Relaxed structures from a DFT study of gaseous SeI2; name: selenium diiodide

They can include metastable forms and fragments. An ion may have rearranged or come apart. Learned potentials proposed many of the starting structures.

The neutral form of SeI2 (2 I and 1 Se atoms, singlet), relaxed in ωB97X-D3(BJ):
3
pbc="F F F"
Se -0.442 0.633 -0.708
I -1.146 0.135 1.612
I 1.589 -0.769 -0.904

The cation of SeI2 (2 I and 1 Se atoms, charge +1, doublet), relaxed in ωB97X-D3(BJ):
3
pbc="F F F"
Se -0.363 0.578 -0.702
I -1.231 0.25 1.525
I 1.594 -0.828 -0.823

The anion of SeI2 (2 I and 1 Se atoms, charge -1, doublet), relaxed in ωB97X-D3(BJ):
3
pbc="F F F"
Se -0.27 0.309 -0.4
I -1.682 0.43 1.877
I 1.953 -0.738 -1.477
